Relaxed structures: P63mc InN(11-20) on Pbam PbZrO3(001)

2 cells of InN(11-20) on 1 of PbZrO3(001), with [0001] along [100]; the film is strained by +2.8% and −3.8% in the plane and +0.9% along its normal. The learned potential PET-MAD placed the film on the substrate, for up to three pairs of terminations. DFT then relaxed up to 6 Å on each side of the interface, with the rest of the substrate held and the rest of the film rigid, and the same atoms of each slab alone.

The interface (52 In, 52 N, 72 O, 24 Pb and 24 Zr atoms), relaxed in r2SCAN+rVV10:
224
Lattice="5.8805 0 0 0 11.8044 0 0 0 60.48" pbc="T T F"
Pb 0.816 1.592 7.119
Pb 3.759 4.315 7.118
O 4.185 7.847 7.423
O 1.24 9.854 7.422
Pb 1.85 7.668 7.461
Pb 4.792 10.034 7.456
O 4.606 2.264 7.586
O 1.671 3.641 7.585
O 0.28 0.316 9.012
O 3.228 5.578 9.017
O 3.192 11.617 9.25
O 0.258 6.092 9.254
Zr 4.489 7.271 9.388
Zr 1.544 10.436 9.387
Zr 4.364 1.495 9.523
Zr 1.427 4.406 9.522
O 2.529 8.52 9.528
O 5.467 9.186 9.527
O 2.973 2.888 10.029
O 0.034 3.013 10.027
O 4.71 1.018 11.531
Pb 1.242 1.543 11.51
Pb 4.179 4.365 11.51
O 1.774 4.884 11.533
O 4.12 7.146 11.452
Pb 1.685 7.46 11.52
Pb 4.629 10.252 11.522
O 1.182 10.557 11.451
O 0.182 2.816 13.294
O 3.122 3.086 13.294
O 2.759 8.718 13.294
O 5.699 8.989 13.294
Zr 4.36 1.469 13.559
Zr 1.42 4.433 13.559
Zr 4.46 7.371 13.559
Zr 1.52 10.335 13.559
O 2.94 0 13.739
O 0 5.902 13.739
O 0 0 13.946
O 2.94 5.902 13.946
Pb 1.189 1.45 15.604
O 4.562 1.858 15.604
O 1.622 4.045 15.604
Pb 4.129 4.452 15.604
Pb 1.752 7.352 15.604
O 4.259 7.76 15.604
O 1.319 9.947 15.604
Pb 4.692 10.354 15.604
O 0 0 17.262
O 2.94 5.902 17.262
O 2.94 0 17.469
O 0 5.902 17.469
Zr 4.36 1.469 17.649
Zr 1.42 4.433 17.649
Zr 4.46 7.371 17.649
Zr 1.52 10.335 17.649
O 0.182 2.816 17.915
O 3.122 3.086 17.915
O 2.759 8.718 17.915
O 5.699 8.989 17.915
O 4.705 1.11 19.701
Pb 1.231 1.52 19.701
Pb 4.172 4.382 19.701
O 1.764 4.792 19.701
O 4.116 7.013 19.701
Pb 1.709 7.422 19.701
Pb 4.649 10.284 19.701
O 1.176 10.694 19.701
O 0.182 2.816 21.487
O 3.122 3.086 21.487
O 2.759 8.718 21.487
O 5.699 8.989 21.487
Zr 4.36 1.469 21.752
Zr 1.42 4.433 21.752
Zr 4.46 7.371 21.752
Zr 1.52 10.335 21.752
O 2.94 0 21.932
O 0 5.902 21.932
O 0 0 22.139
O 2.94 5.902 22.139
Pb 1.189 1.45 23.797
O 4.562 1.858 23.797
O 1.622 4.045 23.797
Pb 4.129 4.452 23.797
Pb 1.752 7.352 23.797
O 4.259 7.76 23.797
O 1.319 9.947 23.797
Pb 4.692 10.354 23.797
O 0 0 25.455
O 2.94 5.902 25.455
O 0.015 5.914 25.611
O 2.956 11.792 25.61
Zr 4.349 1.47 25.843
Zr 1.409 4.432 25.843
Zr 4.453 7.348 25.841
Zr 1.513 10.359 25.841
O 0.116 2.863 26.119
O 3.056 3.039 26.119
O 2.805 8.752 26.149
O 5.745 8.955 26.149
O 4.673 1.053 27.905
Pb 1.201 1.566 27.937
Pb 4.141 4.336 27.937
O 1.733 4.849 27.905
O 4.263 6.971 27.893
Pb 1.549 7.507 27.857
Pb 4.487 10.199 27.858
O 1.326 10.737 27.893
O 2.881 2.794 29.588
O 5.822 3.108 29.588
O 2.766 8.643 29.61
O 5.707 9.063 29.609
Zr 4.317 1.398 29.937
Zr 1.377 4.504 29.937
Zr 4.346 7.315 29.932
Zr 1.405 10.391 29.932
O 0.468 0.416 30.312
O 3.408 5.487 30.313
O 0.437 6.317 30.285
O 3.377 11.391 30.286
In 0.82 1.884 31.922
In 3.76 4.018 31.922
In 0.809 7.787 31.932
In 3.749 9.92 31.931
N 4.547 2.043 31.98
N 1.607 3.86 31.98
N 4.528 7.948 31.992
N 1.588 9.759 31.992
N 1.598 0.96 33.685
In 3.761 1.044 33.688
In 0.821 4.859 33.688
N 4.538 4.942 33.685
N 1.591 6.856 33.685
In 3.757 6.937 33.692
In 0.816 10.77 33.692
N 4.532 10.851 33.684
In 0.824 1.939 35.46
N 4.531 1.958 35.48
N 1.591 3.945 35.48
In 3.765 3.964 35.46
In 0.82 7.841 35.46
N 4.527 7.86 35.48
N 1.587 9.847 35.48
In 3.761 9.866 35.46
N 1.585 1.012 37.248
In 3.765 1 37.247
In 0.826 4.904 37.248
N 4.526 4.891 37.247
N 1.585 6.914 37.248
In 3.765 6.902 37.247
In 0.826 10.806 37.248
N 4.526 10.794 37.247
N 4.526 1.94 39.034
In 0.826 1.952 39.035
N 1.585 3.963 39.034
In 3.765 3.951 39.034
N 4.526 7.843 39.034
In 0.826 7.855 39.035
N 1.585 9.865 39.034
In 3.765 9.853 39.034
N 1.585 1.012 40.821
In 3.765 1 40.82
In 0.826 4.904 40.821
N 4.526 4.891 40.82
N 1.585 6.914 40.821
In 3.765 6.902 40.82
In 0.826 10.806 40.821
N 4.526 10.794 40.82
N 4.526 1.94 42.607
In 0.826 1.952 42.608
N 1.585 3.963 42.607
In 3.765 3.951 42.607
N 4.526 7.843 42.607
In 0.826 7.855 42.608
N 1.585 9.865 42.607
In 3.765 9.853 42.607
N 1.585 1.012 44.394
In 3.765 1 44.393
In 0.826 4.904 44.394
N 4.526 4.891 44.393
N 1.585 6.914 44.394
In 3.765 6.902 44.393
In 0.826 10.806 44.394
N 4.526 10.794 44.393
N 4.526 1.94 46.18
In 0.826 1.952 46.181
N 1.585 3.963 46.181
In 3.765 3.951 46.18
N 4.526 7.843 46.18
In 0.826 7.855 46.181
N 1.585 9.865 46.181
In 3.765 9.853 46.18
N 1.585 1.012 47.967
In 3.765 1 47.967
In 0.826 4.904 47.967
N 4.526 4.891 47.967
N 1.585 6.914 47.967
In 3.765 6.902 47.967
In 0.826 10.806 47.967
N 4.526 10.794 47.967
In 0.817 1.964 49.727
In 3.757 3.938 49.726
In 0.817 7.866 49.727
In 3.757 9.84 49.726
N 4.518 1.927 49.761
N 1.577 3.975 49.76
N 4.518 7.829 49.761
N 1.577 9.878 49.76
N 1.589 1.028 51.536
N 4.529 4.873 51.535
N 1.589 6.93 51.536
N 4.529 10.775 51.535
In 3.766 0.964 51.571
In 0.826 4.937 51.57
In 3.766 6.866 51.571
In 0.826 10.84 51.57
In 0.67 2.156 53.108
In 3.609 3.742 53.105
In 0.67 8.059 53.108
In 3.609 9.644 53.105
N 4.525 1.891 53.348
N 1.584 4.007 53.345
N 4.525 7.794 53.348
N 1.584 9.909 53.345

The strained slab of P63mc InN(11-20) alone (52 In and 52 N atoms), relaxed in r2SCAN+rVV10:
104
Lattice="5.8805 0 0 0 11.8044 0 0 0 34.56" pbc="T T F"
N 4.518 1.9 6.54
N 1.577 4.005 6.541
N 4.518 7.802 6.54
N 1.577 9.907 6.541
In 0.673 2.144 6.762
In 3.613 3.761 6.763
In 0.673 8.046 6.762
In 3.614 9.663 6.763
In 3.766 0.973 8.318
In 0.826 4.933 8.319
In 3.766 6.875 8.318
In 0.826 10.835 8.319
N 1.592 1.024 8.35
N 4.533 4.881 8.35
N 1.592 6.926 8.351
N 4.533 10.784 8.35
N 4.524 1.929 10.132
N 1.584 3.977 10.133
N 4.524 7.831 10.132
N 1.584 9.88 10.133
In 0.821 1.965 10.153
In 3.762 3.942 10.153
In 0.821 7.867 10.153
In 3.762 9.844 10.153
N 1.59 1.014 11.921
In 3.769 1.002 11.92
In 0.83 4.906 11.921
N 4.53 4.894 11.92
N 1.59 6.916 11.921
In 3.769 6.904 11.92
In 0.83 10.808 11.921
N 4.53 10.796 11.92
N 4.53 1.942 13.707
In 0.83 1.954 13.707
N 1.59 3.965 13.707
In 3.769 3.953 13.707
N 4.53 7.845 13.707
In 0.83 7.857 13.707
N 1.59 9.867 13.707
In 3.769 9.855 13.707
N 1.59 1.014 15.494
In 3.769 1.002 15.493
In 0.83 4.906 15.494
N 4.53 4.894 15.493
N 1.59 6.916 15.494
In 3.769 6.904 15.493
In 0.83 10.808 15.494
N 4.53 10.796 15.493
N 4.53 1.942 17.28
In 0.83 1.954 17.28
N 1.59 3.965 17.28
In 3.769 3.953 17.28
N 4.53 7.845 17.28
In 0.83 7.857 17.28
N 1.59 9.867 17.28
In 3.769 9.855 17.28
N 1.59 1.014 19.067
In 3.769 1.002 19.066
In 0.83 4.906 19.067
N 4.53 4.894 19.066
N 1.59 6.916 19.067
In 3.769 6.904 19.066
In 0.83 10.808 19.067
N 4.53 10.796 19.066
N 4.53 1.942 20.853
In 0.83 1.954 20.853
N 1.59 3.965 20.853
In 3.769 3.953 20.853
N 4.53 7.845 20.853
In 0.83 7.857 20.853
N 1.59 9.867 20.853
In 3.769 9.855 20.853
N 1.59 1.014 22.64
In 3.769 1.002 22.639
In 0.83 4.906 22.64
N 4.53 4.894 22.639
N 1.59 6.916 22.64
In 3.769 6.904 22.639
In 0.83 10.808 22.64
N 4.53 10.796 22.639
N 4.522 1.929 24.433
In 0.822 1.966 24.4
In 3.762 3.94 24.398
N 1.582 3.978 24.433
N 4.522 7.831 24.433
In 0.822 7.868 24.4
In 3.762 9.842 24.398
N 1.582 9.88 24.433
N 1.594 1.03 26.209
In 3.77 0.966 26.244
In 0.83 4.939 26.243
N 4.534 4.875 26.208
N 1.594 6.932 26.209
In 3.77 6.868 26.244
In 0.83 10.842 26.243
N 4.534 10.777 26.208
In 0.675 2.159 27.78
In 3.614 3.744 27.778
In 0.675 8.061 27.78
In 3.614 9.646 27.778
N 4.529 1.894 28.021
N 1.589 4.009 28.018
N 4.529 7.796 28.021
N 1.589 9.912 28.018

The interface (52 In, 52 N, 72 O, 24 Pb and 24 Zr atoms), relaxed in r2SCAN+rVV10:
224
Lattice="5.8805 0 0 0 11.8044 0 0 0 60.48" pbc="T T F"
Pb 1.123 1.361 7.231
Pb 4.069 4.543 7.239
Pb 1.805 7.257 7.247
Pb 4.75 10.448 7.246
O 4.814 0.945 7.37
O 1.878 4.953 7.371
O 3.997 6.843 7.372
O 1.06 10.867 7.372
O 5.556 9.095 9.046
O 0.334 2.697 9.051
O 3.272 3.201 9.05
O 2.614 8.608 9.051
Zr 4.384 1.483 9.337
Zr 1.443 4.419 9.337
Zr 4.435 7.383 9.336
Zr 1.496 10.324 9.337
O 5.875 5.896 9.405
O 2.944 11.802 9.407
O 2.935 5.903 9.875
O 5.878 11.8 9.876
Pb 1.174 1.439 11.411
O 4.551 1.85 11.399
O 1.608 4.05 11.399
Pb 4.113 4.468 11.412
Pb 1.763 7.347 11.413
O 4.275 7.749 11.399
O 1.337 9.956 11.399
Pb 4.701 10.369 11.414
O 0 0 13.063
O 2.94 5.902 13.063
O 2.94 0 13.27
O 0 5.902 13.27
Zr 4.36 1.469 13.451
Zr 1.42 4.433 13.451
Zr 4.46 7.371 13.451
Zr 1.52 10.335 13.451
O 0.182 2.816 13.716
O 3.122 3.086 13.716
O 2.759 8.718 13.716
O 5.699 8.989 13.716
O 4.705 1.11 15.502
Pb 1.231 1.52 15.502
Pb 4.172 4.382 15.502
O 1.764 4.792 15.502
O 4.116 7.013 15.502
Pb 1.709 7.422 15.502
Pb 4.649 10.284 15.502
O 1.176 10.694 15.502
O 0.182 2.816 17.288
O 3.122 3.086 17.288
O 2.759 8.718 17.288
O 5.699 8.989 17.288
Zr 4.36 1.469 17.553
Zr 1.42 4.433 17.553
Zr 4.46 7.371 17.553
Zr 1.52 10.335 17.553
O 2.94 0 17.734
O 0 5.902 17.734
O 0 0 17.941
O 2.94 5.902 17.941
Pb 1.189 1.45 19.599
O 4.562 1.858 19.599
O 1.622 4.045 19.599
Pb 4.129 4.452 19.599
Pb 1.752 7.352 19.599
O 4.259 7.76 19.599
O 1.319 9.947 19.599
Pb 4.692 10.354 19.599
O 0 0 21.256
O 2.94 5.902 21.256
O 2.94 0 21.463
O 0 5.902 21.463
Zr 4.36 1.469 21.644
Zr 1.42 4.433 21.644
Zr 4.46 7.371 21.644
Zr 1.52 10.335 21.644
O 0.182 2.816 21.909
O 3.122 3.086 21.909
O 2.759 8.718 21.909
O 5.699 8.989 21.909
O 4.705 1.11 23.695
Pb 1.231 1.52 23.695
Pb 4.172 4.382 23.695
O 1.764 4.792 23.695
O 4.116 7.013 23.695
Pb 1.709 7.422 23.695
Pb 4.649 10.284 23.695
O 1.176 10.694 23.695
O 2.832 8.791 25.424
O 5.772 8.912 25.415
O 0.177 2.814 25.467
O 3.112 3.08 25.459
Zr 4.356 1.481 25.738
Zr 1.419 4.428 25.741
Zr 4.387 7.398 25.749
Zr 1.45 10.305 25.75
O 2.907 0.022 25.976
O 5.854 5.882 25.968
O 2.91 5.933 26.134
O 5.835 11.758 26.143
Pb 1.181 1.371 27.785
O 4.581 1.883 27.799
O 1.646 4.016 27.8
Pb 4.118 4.545 27.793
Pb 1.28 7.258 27.822
O 4.555 7.814 27.804
O 1.57 9.875 27.8
Pb 4.265 10.47 27.804
O 2.814 0.173 29.483
O 5.756 5.724 29.49
O 2.815 6.097 29.472
O 5.746 11.603 29.466
Zr 4.276 1.55 29.825
Zr 1.337 4.352 29.827
Zr 4.313 7.455 29.824
Zr 1.382 10.257 29.818
O 0.426 2.528 30.183
O 3.367 3.371 30.185
O 0.459 8.429 30.187
O 3.393 9.275 30.192
In 0.796 1.067 31.816
In 3.739 4.837 31.814
In 0.804 6.97 31.818
In 3.742 10.738 31.822
N 4.527 0.905 31.871
N 1.59 4.997 31.873
N 4.532 6.805 31.879
N 1.588 10.904 31.878
In 3.748 1.913 33.577
N 1.583 1.994 33.573
N 4.524 3.909 33.573
In 0.808 3.991 33.578
In 3.751 7.814 33.579
N 1.587 7.897 33.577
N 4.526 9.811 33.579
In 0.81 9.894 33.578
In 0.812 1.014 35.349
In 3.753 4.89 35.349
In 0.813 6.916 35.35
N 4.519 0.995 35.37
N 1.579 4.909 35.37
N 4.52 6.895 35.372
N 1.578 10.813 35.371
In 3.752 10.793 35.351
N 1.575 1.941 37.138
In 3.756 1.953 37.139
In 0.814 3.951 37.138
N 4.516 3.963 37.138
N 1.575 7.843 37.138
In 3.756 7.855 37.139
In 0.814 9.853 37.138
N 4.516 9.866 37.138
In 0.814 1 38.924
N 4.516 1.012 38.925
N 1.575 4.892 38.924
In 3.756 4.904 38.925
In 0.814 6.902 38.924
N 4.516 6.915 38.925
N 1.575 10.794 38.924
In 3.756 10.806 38.925
N 1.575 1.941 40.711
In 3.756 1.953 40.712
In 0.814 3.951 40.711
N 4.516 3.963 40.712
N 1.575 7.843 40.711
In 3.756 7.855 40.712
In 0.814 9.853 40.711
N 4.516 9.866 40.712
In 0.814 1 42.498
N 4.516 1.012 42.498
N 1.575 4.892 42.498
In 3.756 4.904 42.498
In 0.814 6.902 42.498
N 4.516 6.915 42.498
N 1.575 10.794 42.498
In 3.756 10.806 42.498
N 1.575 1.941 44.284
In 3.756 1.953 44.285
In 0.814 3.951 44.284
N 4.516 3.963 44.285
N 1.575 7.843 44.284
In 3.756 7.855 44.285
In 0.814 9.853 44.284
N 4.516 9.866 44.285
In 0.814 1 46.071
N 4.516 1.012 46.071
N 1.575 4.892 46.071
In 3.756 4.904 46.071
In 0.814 6.902 46.071
N 4.516 6.915 46.071
N 1.575 10.794 46.071
In 3.756 10.806 46.071
N 1.575 1.941 47.857
In 3.756 1.953 47.858
In 0.814 3.951 47.857
N 4.516 3.963 47.858
N 1.575 7.843 47.857
In 3.756 7.855 47.858
In 0.814 9.853 47.857
N 4.516 9.866 47.858
In 0.807 0.987 49.616
In 3.748 4.915 49.617
In 0.807 6.889 49.616
In 3.748 10.817 49.617
N 4.507 1.025 49.651
N 1.567 4.878 49.651
N 4.507 6.927 49.651
N 1.567 10.78 49.651
N 1.579 1.923 51.426
N 4.52 3.98 51.427
N 1.579 7.825 51.426
N 4.52 9.882 51.427
In 3.756 1.987 51.461
In 0.815 3.915 51.462
In 3.756 7.889 51.461
In 0.815 9.817 51.462
In 0.659 0.792 52.996
In 3.6 5.108 52.998
In 0.659 6.694 52.996
In 3.6 11.01 52.998
N 4.514 1.057 53.236
N 1.574 4.843 53.239
N 4.514 6.959 53.236
N 1.574 10.745 53.239

The interface (52 In, 52 N, 72 O, 24 Pb and 24 Zr atoms), relaxed in r2SCAN+rVV10:
224
Lattice="5.8805 0 0 0 11.8044 0 0 0 60.48" pbc="T T F"
O 5.832 8.959 7.148
O 0.055 2.835 7.16
O 2.994 3.064 7.162
O 2.888 8.742 7.158
O 2.938 0.002 7.435
O 5.872 5.895 7.44
Zr 4.312 1.585 7.462
Zr 1.372 4.317 7.464
Zr 4.505 7.492 7.462
Zr 1.564 10.216 7.465
O 2.937 5.903 7.745
O 0.001 11.802 7.745
Pb 1.255 1.322 9.26
Pb 4.201 4.589 9.257
Pb 1.68 7.224 9.269
Pb 4.617 10.495 9.276
O 4.401 1.775 9.402
O 1.453 4.12 9.403
O 4.426 7.681 9.403
O 1.484 10.019 9.404
O 0.002 0 10.999
O 2.937 5.905 10.996
O 5.878 5.901 11.338
O 2.945 11.802 11.335
Zr 4.368 1.481 11.478
Zr 1.427 4.426 11.477
Zr 4.452 7.381 11.477
Zr 1.513 10.328 11.478
O 0.182 2.816 11.735
O 3.122 3.086 11.735
O 2.759 8.718 11.735
O 5.699 8.989 11.735
O 4.705 1.11 13.521
Pb 1.231 1.52 13.521
Pb 4.172 4.382 13.521
O 1.764 4.792 13.521
O 4.116 7.013 13.521
Pb 1.709 7.422 13.521
Pb 4.649 10.284 13.521
O 1.176 10.694 13.521
O 0.182 2.816 15.307
O 3.122 3.086 15.307
O 2.759 8.718 15.307
O 5.699 8.989 15.307
Zr 4.36 1.469 15.572
Zr 1.42 4.433 15.572
Zr 4.46 7.371 15.572
Zr 1.52 10.335 15.572
O 2.94 0 15.753
O 0 5.902 15.753
O 0 0 15.96
O 2.94 5.902 15.96
Pb 1.189 1.45 17.617
O 4.562 1.858 17.617
O 1.622 4.045 17.617
Pb 4.129 4.452 17.617
Pb 1.752 7.352 17.617
O 4.259 7.76 17.617
O 1.319 9.947 17.617
Pb 4.692 10.354 17.617
O 0 0 19.275
O 2.94 5.902 19.275
O 2.94 0 19.482
O 0 5.902 19.482
Zr 4.36 1.469 19.663
Zr 1.42 4.433 19.663
Zr 4.46 7.371 19.663
Zr 1.52 10.335 19.663
O 0.182 2.816 19.928
O 3.122 3.086 19.928
O 2.759 8.718 19.928
O 5.699 8.989 19.928
O 4.705 1.11 21.714
Pb 1.231 1.52 21.714
Pb 4.172 4.382 21.714
O 1.764 4.792 21.714
O 4.116 7.013 21.714
Pb 1.709 7.422 21.714
Pb 4.649 10.284 21.714
O 1.176 10.694 21.714
O 0.182 2.816 23.5
O 3.122 3.086 23.5
O 2.759 8.718 23.5
O 5.699 8.989 23.5
Zr 4.36 1.469 23.765
Zr 1.42 4.433 23.765
Zr 4.46 7.371 23.765
Zr 1.52 10.335 23.765
O 2.94 0 23.946
O 0 5.902 23.946
O 0 0 24.152
O 2.94 5.902 24.152
Pb 1.203 1.423 25.81
O 4.543 1.835 25.812
O 1.601 4.067 25.812
Pb 4.144 4.482 25.81
Pb 1.756 7.335 25.819
O 4.268 7.736 25.811
O 1.328 9.972 25.811
Pb 4.696 10.374 25.819
O 5.872 0.001 27.5
O 2.932 5.902 27.499
O 2.923 0.009 27.663
O 5.862 5.894 27.663
Zr 4.356 1.515 27.844
Zr 1.415 4.39 27.844
Zr 4.471 7.421 27.851
Zr 1.531 10.289 27.851
O 0.056 2.91 28.067
O 2.996 2.994 28.067
O 2.788 8.719 28.062
O 5.729 8.989 28.062
Pb 1.342 1.294 29.734
Pb 4.282 4.613 29.735
Pb 1.616 7.197 29.778
Pb 4.557 10.514 29.778
O 4.719 1.143 29.999
O 1.779 4.762 29.999
O 4.157 7.049 29.965
O 1.217 10.661 29.964
In 4.153 1.949 31.905
N 2.009 1.972 31.913
N 4.949 3.936 31.913
In 1.213 3.959 31.905
In 4.152 7.849 31.96
N 2.022 7.904 31.966
N 4.962 9.808 31.966
In 1.212 9.862 31.96
In 1.241 1.037 33.667
N 4.95 0.996 33.657
N 2.01 4.912 33.657
In 4.181 4.872 33.667
In 1.241 6.913 33.681
N 4.954 6.872 33.678
N 2.014 10.841 33.678
In 4.181 10.799 33.681
In 4.183 1.949 35.447
In 1.243 3.959 35.447
N 2.009 1.952 35.465
N 4.949 3.956 35.465
N 2.008 7.854 35.464
In 4.183 7.851 35.452
In 1.243 9.862 35.452
N 4.949 9.859 35.465
In 1.244 1.002 37.235
N 4.945 1.015 37.235
N 2.005 4.894 37.235
In 4.185 4.906 37.235
In 1.244 6.905 37.235
N 4.945 6.917 37.235
N 2.005 10.796 37.235
In 4.185 10.809 37.235
N 2.005 1.943 39.021
In 4.185 1.955 39.022
In 1.244 3.954 39.021
N 4.945 3.966 39.022
N 2.005 7.845 39.021
In 4.185 7.858 39.022
In 1.244 9.856 39.021
N 4.945 9.868 39.022
In 1.244 1.002 40.808
N 4.945 1.015 40.808
N 2.005 4.894 40.808
In 4.185 4.906 40.809
In 1.244 6.905 40.808
N 4.945 6.917 40.808
N 2.005 10.796 40.808
In 4.185 10.809 40.809
N 2.005 1.943 42.594
In 4.185 1.955 42.595
In 1.244 3.954 42.594
N 4.945 3.966 42.595
N 2.005 7.845 42.594
In 4.185 7.858 42.595
In 1.244 9.856 42.594
N 4.945 9.868 42.595
In 1.244 1.002 44.381
N 4.945 1.015 44.381
N 2.005 4.894 44.381
In 4.185 4.906 44.382
In 1.244 6.905 44.381
N 4.945 6.917 44.381
N 2.005 10.796 44.381
In 4.185 10.809 44.382
N 2.005 1.943 46.167
In 4.185 1.955 46.168
In 1.244 3.954 46.167
N 4.945 3.966 46.168
N 2.005 7.845 46.167
In 4.185 7.858 46.168
In 1.244 9.856 46.167
N 4.945 9.868 46.168
In 1.244 1.002 47.954
N 4.945 1.015 47.955
N 2.005 4.894 47.954
In 4.185 4.906 47.955
In 1.244 6.905 47.954
N 4.945 6.917 47.955
N 2.005 10.796 47.954
In 4.185 10.809 47.955
N 1.997 1.93 49.748
In 4.177 1.966 49.714
In 1.236 3.941 49.713
N 4.937 3.978 49.748
N 1.997 7.832 49.748
In 4.177 7.869 49.714
In 1.236 9.843 49.713
N 4.937 9.881 49.748
N 4.949 1.031 51.523
N 2.008 4.876 51.523
N 4.949 6.933 51.523
N 2.008 10.778 51.523
In 1.245 0.966 51.559
In 4.185 4.94 51.557
In 1.245 6.869 51.559
In 4.185 10.842 51.557
In 4.03 2.159 53.095
In 1.088 3.745 53.092
In 4.03 8.062 53.095
In 1.088 9.647 53.092
N 2.004 1.894 53.336
N 4.944 4.01 53.333
N 2.004 7.797 53.336
N 4.944 9.912 53.333
